Relaxed structures from a DFT study of these cases:
- (1-ethyl-1,4-cyclohexadiene)(ethylbenzene)ruthenium adsorbed on AlN(0001), with NH2 on three in four of the top Al atoms and NH3 on the rest
- the reaction Ru(PhEt)(Et-chd) → Ru(PhEt)* + Et-chd (Ru(PhEt)(Et-chd) = (1-ethyl-1,4-cyclohexadiene)(ethylbenzene)ruthenium) on AlN(0001), with NH2 on three in four of the top Al atoms and NH3 on the rest
- the reaction N-H* + Ru(PhEt)(Et-chd) → N-Ru(PhEt)(Et-chd·H)* (Ru(PhEt)(Et-chd) = (1-ethyl-1,4-cyclohexadiene)(ethylbenzene)ruthenium) on AlN(0001), with NH2 on three in four of the top Al atoms and NH3 on the rest
- the reaction N-H* + Ru(PhEt)(Et-chd) → N-Ru(Et-chd)(PhEt·H)* (Ru(PhEt)(Et-chd) = (1-ethyl-1,4-cyclohexadiene)(ethylbenzene)ruthenium) on AlN(0001), with NH2 on three in four of the top Al atoms and NH3 on the rest

They can include metastable forms and reference structures, such as a clean host or a free molecule. Learned potentials proposed many of the starting structures, and made any amorphous part.

A slab (Al48C16H58N60Ru), relaxed in r2SCAN+rVV10 with the first 57 atoms held:
183
Lattice="10.7517 0 0 -5.3759 9.3113 0 0 0 35" pbc="T T F"
H 1.787 0.009 6
H -0.886 1.552 6
H 1.786 3.095 6
H 7.163 3.113 6
H 4.49 4.656 6
H 1.787 6.216 6
H 7.163 6.199 6
H -0.885 7.759 6
H 1.787 9.303 6
N 7.169 0.002 7.022
N 4.48 1.552 7.023
N 9.854 1.552 7.022
N 1.793 3.106 7.022
N 7.169 3.103 7.022
N -0.896 4.656 7.023
N 4.478 4.656 7.022
N -3.583 6.209 7.023
N 1.793 6.206 7.022
N -0.897 7.76 7.023
N 4.48 7.759 7.023
N -3.583 9.31 7.023
Al 3.621 0.063 7.587
Al 0.896 1.552 7.617
Al 6.199 1.552 7.587
Al 3.62 3.04 7.587
Al -1.755 3.167 7.587
Al 0.823 4.656 7.587
Al 6.272 4.656 7.617
Al -1.755 6.144 7.587
Al 3.62 6.271 7.587
Al 0.896 7.76 7.617
Al 6.199 7.759 7.587
Al 3.621 9.248 7.587
N 3.584 0 9.482
N 8.96 0 9.482
N 0.896 1.552 9.482
N 6.272 1.552 9.482
N -1.792 3.104 9.482
N 3.584 3.104 9.482
N 0.896 4.656 9.482
N 6.272 4.656 9.482
N -1.792 6.208 9.482
N 3.584 6.208 9.482
N -4.48 7.759 9.482
N 0.896 7.759 9.482
Al 1.792 0 10.07
Al 7.168 0 10.07
Al -0.896 1.552 10.07
Al 4.48 1.552 10.07
Al 1.792 3.104 10.07
Al 7.168 3.104 10.07
Al -0.896 4.656 10.07
Al 4.48 4.656 10.07
Al -3.584 6.208 10.07
Al 1.792 6.208 10.07
Al -0.896 7.759 10.07
Al 4.48 7.759 10.07
N 1.792 0.006 11.949
N 7.163 -0.001 11.95
N 7.165 3.104 11.949
N 1.788 6.21 11.945
N 7.163 6.2 11.946
N -0.895 7.762 11.949
N -0.891 1.558 11.954
N 4.478 1.552 11.95
N 1.795 3.1 11.956
N 4.484 4.649 11.958
N -0.895 4.653 11.961
N 4.482 7.764 11.951
Al 3.582 6.207 12.545
Al 3.584 0.006 12.573
Al 8.956 0.009 12.554
Al 0.9 1.552 12.586
Al 6.264 1.555 12.566
Al 3.586 3.092 12.588
Al 8.95 3.101 12.569
Al 6.276 4.649 12.582
Al 0.906 4.654 12.565
Al -1.798 6.213 12.552
Al -4.469 7.76 12.554
Al 0.894 7.758 12.57
N 3.585 0 14.45
N 8.954 0.012 14.433
N 6.266 1.554 14.442
N -1.801 6.209 14.429
N 3.585 6.221 14.417
N -4.466 7.752 14.43
N 0.894 7.758 14.446
N 0.898 1.553 14.466
N 3.59 3.085 14.48
N 8.943 3.108 14.464
N 6.282 4.638 14.466
N 0.904 4.662 14.451
Al 7.149 0.009 15.039
Al -0.898 4.663 14.965
Al 4.477 4.664 15.027
Al -0.898 7.757 15.039
Al 4.488 7.77 14.951
Al 1.797 0.001 15.084
Al 4.499 1.524 15.118
Al -0.893 1.556 15.07
Al 1.79 3.103 15.093
Al 7.158 3.071 15.106
Al 1.806 6.221 15.072
Al 7.167 6.195 15.066
N 4.461 4.645 16.848
N 1.823 0.012 16.935
N 7.218 0.02 16.913
N 9.854 1.523 16.921
N 1.631 3.129 16.94
N -0.854 4.79 16.908
N 7.094 6.193 16.927
N 1.899 6.335 16.914
N -0.855 7.638 16.893
N 4.563 7.824 16.892
N 4.564 1.427 17.03
N 7 2.931 17.026
H 8.169 0.304 17.126
H 6.165 3.521 17.143
H -0.751 5.815 17.125
H 5.411 7.319 17.195
H 1.838 8.35 17.193
H 4.628 8.814 17.185
H 3.815 0.777 17.288
H -0.126 2.089 17.273
H 4.176 2.317 17.322
H -0.073 4.228 17.263
H 3.671 4.182 17.274
H 3.719 7.399 17.279
H -1.687 8.037 17.318
H -0.126 8.24 17.266
H 1.084 0.552 17.367
H 9.023 1.869 17.385
H 1.84 3.982 17.44
H -1.71 4.487 17.354
H 6.758 5.353 17.375
H 2.558 5.756 17.413
H -3.62 8.408 17.365
H 2.001 2.356 17.48
H 4.79 5.35 17.489
H -2.856 6.502 17.462
H 1.084 6.485 17.492
H 7.706 3.399 17.582
H 5.022 3.442 18.392
Ru 6.282 1.324 18.503
H 9.004 0.631 19.025
H 2.468 7.732 19.036
H -0.041 8.015 19.196
H 3.243 1.834 19.444
C 5.085 3.032 19.386
H 2.993 3.567 19.411
C 8.048 0.523 19.529
C 0.64 8.76 19.593
H -1.612 2.913 19.716
H 6.507 4.662 19.745
C 3.641 2.774 19.843
C 2.107 8.455 19.767
C 5.674 4.112 20.18
C 7.578 1.581 20.313
C 5.527 0.5 20.376
H 4.464 0.578 20.556
C 8.496 2.74 20.59
H 7.935 3.654 20.778
H 2.354 8.051 20.763
C 6.499 1.191 21.301
H 1.419 2.184 21.264
C 3.417 2.849 21.331
C 5.216 4.478 21.399
H 2.558 0.95 21.697
H -0.802 1.534 21.671
H 6.051 2.064 21.768
C -1.383 2.448 21.813
C 2.312 2.007 21.879
H 5.681 5.295 21.941
H -0.689 3.268 22.01
C 4.15 3.728 22.036
H 6.874 0.532 22.103
H 8.751 2.315 22.703
H 3.971 3.876 23.095
C 1.976 2.204 23.347
H 1.683 3.236 23.55
H 1.149 1.558 23.643
H 2.831 1.969 23.984

A slab (Al48H36N60), relaxed in r2SCAN+rVV10 with the first 57 atoms held:
144
Lattice="10.7517 0 0 -5.3759 9.3113 0 0 0 35" pbc="T T F"
H 1.787 0.009 6
H -0.886 1.552 6
H 1.786 3.095 6
H 7.163 3.113 6
H 4.49 4.656 6
H 1.787 6.216 6
H 7.163 6.199 6
H -0.885 7.759 6
H 1.787 9.303 6
N 7.169 0.002 7.022
N 4.48 1.552 7.023
N 9.854 1.552 7.022
N 1.793 3.106 7.022
N 7.169 3.103 7.022
N -0.896 4.656 7.023
N 4.478 4.656 7.022
N -3.583 6.209 7.023
N 1.793 6.206 7.022
N -0.897 7.76 7.023
N 4.48 7.759 7.023
N -3.583 9.31 7.023
Al 3.621 0.063 7.587
Al 0.896 1.552 7.617
Al 6.199 1.552 7.587
Al 3.62 3.041 7.587
Al -1.755 3.167 7.587
Al 0.823 4.656 7.587
Al 6.272 4.656 7.617
Al -1.755 6.144 7.587
Al 3.62 6.271 7.587
Al 0.896 7.76 7.617
Al 6.199 7.759 7.587
Al 3.621 9.248 7.587
N 3.584 0 9.482
N 8.96 0 9.482
N 0.896 1.552 9.482
N 6.272 1.552 9.482
N -1.792 3.104 9.482
N 3.584 3.104 9.482
N 0.896 4.656 9.482
N 6.272 4.656 9.482
N -1.792 6.207 9.482
N 3.584 6.207 9.482
N -4.48 7.759 9.482
N 0.896 7.759 9.482
Al 1.792 0 10.07
Al 7.168 0 10.07
Al -0.896 1.552 10.07
Al 4.48 1.552 10.07
Al 1.792 3.104 10.07
Al 7.168 3.104 10.07
Al -0.896 4.656 10.07
Al 4.48 4.656 10.07
Al -3.584 6.207 10.07
Al 1.792 6.207 10.07
Al -0.896 7.759 10.07
Al 4.48 7.759 10.07
N 1.791 0.007 11.946
N 7.162 6.203 11.946
N -0.889 7.757 11.946
N -0.893 1.549 11.952
N 4.481 1.554 11.958
N 1.787 3.103 11.952
N 7.169 3.108 11.952
N -0.894 4.654 11.958
N 4.483 4.651 11.951
N 1.794 6.213 11.951
N 4.478 7.759 11.958
N 1.788 9.31 11.952
Al 8.953 0.003 12.567
Al 0.895 1.554 12.582
Al 6.278 1.556 12.567
Al 3.576 3.107 12.567
Al 8.96 3.097 12.567
Al 0.903 4.662 12.567
Al 6.271 4.654 12.583
Al -1.798 6.212 12.553
Al 3.586 6.199 12.567
Al -4.473 7.763 12.553
Al 0.898 7.759 12.582
Al -1.792 9.304 12.553
N -1.805 6.212 14.428
N -4.47 7.768 14.427
N -1.789 9.298 14.428
N 0.896 1.554 14.461
N 6.275 1.564 14.452
N -1.783 3.096 14.452
N 3.564 3.099 14.452
N 0.902 4.675 14.453
N 6.271 4.655 14.462
N 3.598 6.193 14.452
N 0.898 7.759 14.461
N 3.572 9.308 14.451
Al 4.474 1.544 14.97
Al -0.9 4.665 14.97
Al 4.49 7.758 14.969
Al 1.801 0.005 15.063
Al 7.155 0.004 15.088
Al 9.858 1.538 15.089
Al 1.768 3.111 15.085
Al 7.179 3.113 15.089
Al 4.486 4.631 15.085
Al 1.81 6.225 15.085
Al 7.159 6.214 15.064
Al -0.897 7.749 15.063
N 1.878 0.103 16.924
N 7.004 0.06 16.932
N 9.891 1.385 16.933
N 4.42 1.468 16.901
N 1.579 3.168 16.928
N 7.295 3.219 16.933
N 4.534 4.442 16.928
N -0.941 4.751 16.901
N 7.037 6.232 16.925
N 1.951 6.365 16.928
N -0.848 7.637 16.924
N 4.583 7.754 16.901
H 1.028 0.566 17.241
H 5.207 0.886 17.214
H 3.515 1.025 17.173
H -1.841 4.362 17.211
H 7.063 5.264 17.241
H -0.87 5.755 17.174
H 5.419 7.193 17.175
H -0.024 8.148 17.238
H 4.693 8.729 17.209
H 4.514 2.418 17.269
H -0.168 4.193 17.271
H 3.713 7.36 17.268
H 7.176 0.93 17.413
H 9.057 1.111 17.43
H 7.956 2.642 17.43
H 1.783 4.041 17.393
H 3.675 4.191 17.398
H 2.596 5.75 17.404
H -2.932 6.663 17.402
H -1.614 8.097 17.402
H -3.517 8.521 17.402
H -0.346 2.079 17.46
H 1.894 2.402 17.508
H 6.439 3.316 17.463
H 5.047 5.096 17.503
H 1.131 6.496 17.504
H 1.984 8.591 17.469

A slab (Al48C16H58N60Ru), relaxed in r2SCAN+rVV10 with the first 57 atoms held:
183
Lattice="10.7517 0 0 -5.3759 9.3113 0 0 0 35" pbc="T T F"
H 1.787 0.009 6
H -0.886 1.552 6
H 1.786 3.095 6
H 7.163 3.113 6
H 4.49 4.656 6
H 1.787 6.216 6
H 7.163 6.199 6
H -0.885 7.759 6
H 1.787 9.303 6
N 7.169 0.002 7.022
N 4.48 1.552 7.023
N 9.854 1.552 7.022
N 1.793 3.106 7.022
N 7.169 3.103 7.022
N -0.896 4.656 7.023
N 4.478 4.656 7.022
N -3.583 6.209 7.023
N 1.793 6.206 7.022
N -0.897 7.76 7.023
N 4.48 7.759 7.023
N -3.583 9.31 7.023
Al 3.621 0.063 7.587
Al 0.896 1.552 7.617
Al 6.199 1.552 7.587
Al 3.62 3.04 7.587
Al -1.755 3.167 7.587
Al 0.823 4.656 7.587
Al 6.272 4.656 7.617
Al -1.755 6.144 7.587
Al 3.62 6.271 7.587
Al 0.896 7.76 7.617
Al 6.199 7.759 7.587
Al 3.621 9.248 7.587
N 3.584 0 9.482
N 8.96 0 9.482
N 0.896 1.552 9.482
N 6.272 1.552 9.482
N -1.792 3.104 9.482
N 3.584 3.104 9.482
N 0.896 4.656 9.482
N 6.272 4.656 9.482
N -1.792 6.208 9.482
N 3.584 6.208 9.482
N -4.48 7.759 9.482
N 0.896 7.759 9.482
Al 1.792 0 10.07
Al 7.168 0 10.07
Al -0.896 1.552 10.07
Al 4.48 1.552 10.07
Al 1.792 3.104 10.07
Al 7.168 3.104 10.07
Al -0.896 4.656 10.07
Al 4.48 4.656 10.07
Al -3.584 6.208 10.07
Al 1.792 6.208 10.07
Al -0.896 7.759 10.07
Al 4.48 7.759 10.07
N 1.793 0.009 11.945
N 4.485 4.653 11.944
N 7.166 6.204 11.944
N -0.893 1.549 11.955
N 4.483 1.552 11.955
N 1.788 3.1 11.951
N 7.166 3.105 11.952
N -0.895 4.656 11.957
N 1.79 6.211 11.953
N -0.89 7.759 11.95
N 4.478 7.766 11.96
N 1.786 9.306 11.95
Al -4.467 7.766 12.547
Al 8.944 0.009 12.57
Al 6.274 1.549 12.575
Al 0.898 1.551 12.586
Al 3.582 3.104 12.567
Al 8.958 3.099 12.56
Al 0.902 4.654 12.565
Al 6.271 4.657 12.574
Al -1.796 6.213 12.557
Al 3.586 6.199 12.55
Al 0.895 7.761 12.585
Al -1.791 9.31 12.567
N -1.789 3.102 14.44
N 3.577 3.109 14.442
N -1.802 6.21 14.437
N 3.6 6.202 14.426
N -4.465 7.77 14.419
N -1.794 9.3 14.439
N 8.932 0.007 14.466
N 0.894 1.55 14.47
N 6.287 1.543 14.457
N 0.901 4.66 14.452
N 6.271 4.661 14.451
N 0.897 7.753 14.473
Al 4.494 7.767 14.928
Al 4.478 1.547 15.041
Al -0.898 4.662 14.973
Al 1.799 0.004 15.084
Al 9.852 1.555 15.082
Al 1.791 3.104 15.082
Al 7.172 3.112 15.06
Al 4.483 4.645 15.066
Al 1.817 6.208 15.063
Al 7.156 6.216 15.061
Al -0.901 7.754 15.07
Al 1.769 9.291 15.119
N 4.512 1.5 16.882
N 1.632 3.143 16.94
N 7.219 3.289 16.92
N 4.525 4.565 16.922
N -0.972 4.722 16.913
N 1.945 6.346 16.89
N 7.039 6.284 16.926
N -0.853 7.669 16.94
N 4.476 7.825 16.851
N -3.555 9.3 16.943
N 9.823 1.526 16.959
N 7.062 0.129 17.085
H 6.291 0.828 17.065
H 3.576 7.368 17.087
H 7.956 0.606 17.249
H 3.695 0.988 17.215
H 4.469 2.446 17.243
H 6.28 3.605 17.186
H -1.89 4.321 17.183
H -0.9 5.716 17.204
H 5.296 7.301 17.195
H -0.047 8.214 17.242
H 4.498 8.809 17.166
H -0.056 1.973 17.252
H 9.126 2.153 17.345
H -0.222 4.161 17.317
H 7.036 5.343 17.309
H -1.639 8.2 17.312
H 1.212 0.654 17.397
H 7.348 2.427 17.431
H 1.727 4.061 17.353
H 3.675 4.253 17.371
H -2.904 6.717 17.359
H 1.149 6.685 17.406
H -3.783 8.403 17.356
H 2.209 2.501 17.469
H 4.92 5.328 17.453
H 2.484 5.722 17.469
H 5.98 1.8 18.72
H 2.96 7.807 18.702
H 3.711 0.272 19.029
H 0.543 7.31 19.184
H 4.851 2.855 19.332
Ru 6.825 0.288 19.473
H 5.552 6.032 19.484
H 5.097 8.532 19.545
H 7.284 3.554 19.726
C 2.624 7.747 19.729
C 5.611 2.19 19.758
H -3.802 6.954 20.024
C 1.258 7.438 19.998
C 3.777 0.411 20.109
H 2.677 2.292 20.114
H 1.661 0.862 20.26
C 5.926 6.675 20.283
C 6.797 2.882 20.436
C 5.048 7.917 20.448
C 5.114 0.985 20.478
C 2.614 1.299 20.566
H -1.691 8.732 20.567
H 8.756 1.789 20.743
C 3.613 7.58 20.743
C 7.674 1.702 20.795
H 5.945 6.089 21.205
H 6.493 3.471 21.311
C 0.915 6.912 21.269
H 5.444 8.529 21.266
H -0.11 6.618 21.465
C 7.063 0.702 21.579
H 2.604 1.423 21.652
C 5.602 0.873 21.902
C 3.233 7.066 21.961
H 2.285 9.295 22.119
C 1.886 6.726 22.22
H -0.175 9.285 22.369
H 5.356 1.731 22.55
H 3.978 6.917 22.737
H 1.623 6.306 23.184

A slab (Al48C16H58N60Ru), relaxed in r2SCAN+rVV10 with the first 57 atoms held:
183
Lattice="10.7517 0 0 -5.3759 9.3113 0 0 0 35" pbc="T T F"
H 1.787 0.009 6
H -0.886 1.552 6
H 1.786 3.095 6
H 7.163 3.113 6
H 4.49 4.656 6
H 1.787 6.216 6
H 7.163 6.199 6
H -0.885 7.759 6
H 1.787 9.303 6
N 7.169 0.002 7.022
N 4.48 1.552 7.023
N 9.854 1.552 7.022
N 1.793 3.106 7.022
N 7.169 3.103 7.022
N -0.896 4.656 7.023
N 4.478 4.656 7.022
N -3.583 6.209 7.023
N 1.793 6.206 7.022
N -0.897 7.76 7.023
N 4.48 7.759 7.023
N -3.583 9.31 7.023
Al 3.621 0.063 7.587
Al 0.896 1.552 7.617
Al 6.199 1.552 7.587
Al 3.62 3.041 7.587
Al -1.755 3.167 7.587
Al 0.823 4.656 7.587
Al 6.272 4.656 7.617
Al -1.755 6.144 7.587
Al 3.62 6.271 7.587
Al 0.896 7.76 7.617
Al 6.199 7.759 7.587
Al 3.621 9.248 7.587
N 3.584 0 9.482
N 8.96 0 9.482
N 0.896 1.552 9.482
N 6.272 1.552 9.482
N -1.792 3.104 9.482
N 3.584 3.104 9.482
N 0.896 4.656 9.482
N 6.272 4.656 9.482
N -1.792 6.207 9.482
N 3.584 6.207 9.482
N -4.48 7.759 9.482
N 0.896 7.759 9.482
Al 1.792 0 10.07
Al 7.168 0 10.07
Al -0.896 1.552 10.07
Al 4.48 1.552 10.07
Al 1.792 3.104 10.07
Al 7.168 3.104 10.07
Al -0.896 4.656 10.07
Al 4.48 4.656 10.07
Al -3.584 6.207 10.07
Al 1.792 6.207 10.07
Al -0.896 7.759 10.07
Al 4.48 7.759 10.07
N 1.789 0.006 11.947
N 1.788 3.1 11.949
N 4.485 4.654 11.948
N 1.79 6.213 11.948
N 7.165 6.202 11.947
N -0.889 7.76 11.947
N 7.166 -0.001 11.954
N -0.894 1.55 11.954
N 4.482 1.553 11.957
N 7.168 3.106 11.954
N -0.895 4.653 11.956
N 4.477 7.76 11.957
Al 8.955 0.004 12.572
Al 0.894 1.553 12.584
Al 6.277 1.554 12.572
Al 3.579 3.108 12.561
Al 8.96 3.098 12.571
Al 0.903 4.658 12.56
Al 6.271 4.653 12.581
Al -1.793 6.212 12.553
Al 3.582 6.2 12.559
Al -4.475 7.76 12.554
Al 0.899 7.761 12.583
Al -1.795 9.307 12.556
N 3.573 3.107 14.44
N 0.905 4.663 14.44
N -1.791 6.214 14.427
N 3.585 6.196 14.437
N -4.474 7.758 14.428
N -1.797 9.307 14.432
N 0.892 1.553 14.465
N 6.272 1.559 14.462
N -1.784 3.1 14.461
N 6.271 4.651 14.461
N 0.901 7.762 14.464
N 3.577 9.309 14.461
Al 4.468 1.55 14.978
Al -0.891 4.667 14.976
Al 4.486 7.75 14.972
Al 7.157 0.002 15.097
Al 9.859 1.541 15.095
Al 1.782 3.106 15.075
Al 7.175 3.112 15.091
Al 4.483 4.647 15.074
Al -3.581 6.209 15.059
Al 1.799 6.215 15.076
Al -0.897 7.759 15.066
Al -3.584 9.308 15.069
N 1.817 0.035 16.932
N 7.027 0.046 16.944
N 9.888 1.408 16.942
N 4.373 1.562 16.916
N 1.677 3.138 16.938
N 7.283 3.205 16.936
N 4.504 4.538 16.934
N -0.836 4.747 16.914
N 7.117 6.206 16.915
N 1.879 6.29 16.936
N -0.881 7.708 16.927
N 4.524 7.661 16.905
H 0.939 0.463 17.232
H 3.487 1.1 17.194
H 4.393 2.55 17.227
H 0.008 4.238 17.23
H 7.197 5.234 17.217
H -0.797 5.75 17.184
H 5.366 7.12 17.175
H 3.661 7.189 17.228
H -0.081 8.26 17.241
H 5.159 1.04 17.309
H 1.636 2.207 17.337
H -1.685 4.327 17.297
H 5.338 4.951 17.338
H 1.098 6.793 17.341
H -1.672 8.181 17.349
H 4.593 8.601 17.3
H 7.145 0.938 17.403
H 9.057 1.062 17.401
H 7.997 2.649 17.386
H 2.49 3.551 17.384
H 3.752 5.04 17.394
H 1.839 5.385 17.391
H -2.855 6.665 17.371
H -3.591 8.429 17.365
H -0.423 2.102 17.53
H 6.467 3.232 17.531
H 2.026 8.627 17.536
H 5.949 6.462 19.09
H -2.567 9.153 19.343
H 5.15 3.423 19.412
H -1.618 6.827 19.427
H 7.394 4.556 19.677
H 6.413 2.25 19.843
H 4.388 8.255 19.85
C 5.613 6.505 20.122
C 5.855 3.123 20.193
C -1.831 7.356 20.349
C -2.366 8.676 20.295
C 4.462 7.401 20.528
C 6.789 4.282 20.55
H 3.471 6.909 20.553
C 6.019 5.486 21.022
H 5.27 2.808 21.062
H 7.485 3.957 21.332
C 2.723 0.025 21.5
H 2.281 1.015 21.486
Ru -3.712 7.329 21.513
H -1.049 5.774 21.608
C -1.501 6.76 21.592
C 4.988 7.847 21.876
H 4.187 5.048 22.198
H 4.788 8.853 22.233
C 5.229 5.398 22.316
C -2.459 8.673 22.738
C 5.375 6.829 22.783
C -1.829 7.388 22.807
H 5.726 4.714 23.009
H -2.748 9.173 23.655
H 5.463 7.049 23.842
H -1.003 5.793 23.934
C -1.455 6.769 24.127
H -0.672 7.385 24.585
H -3.366 5.938 24.694
C -2.611 6.607 25.108
H -3.095 7.561 25.321
H -2.257 6.194 26.054
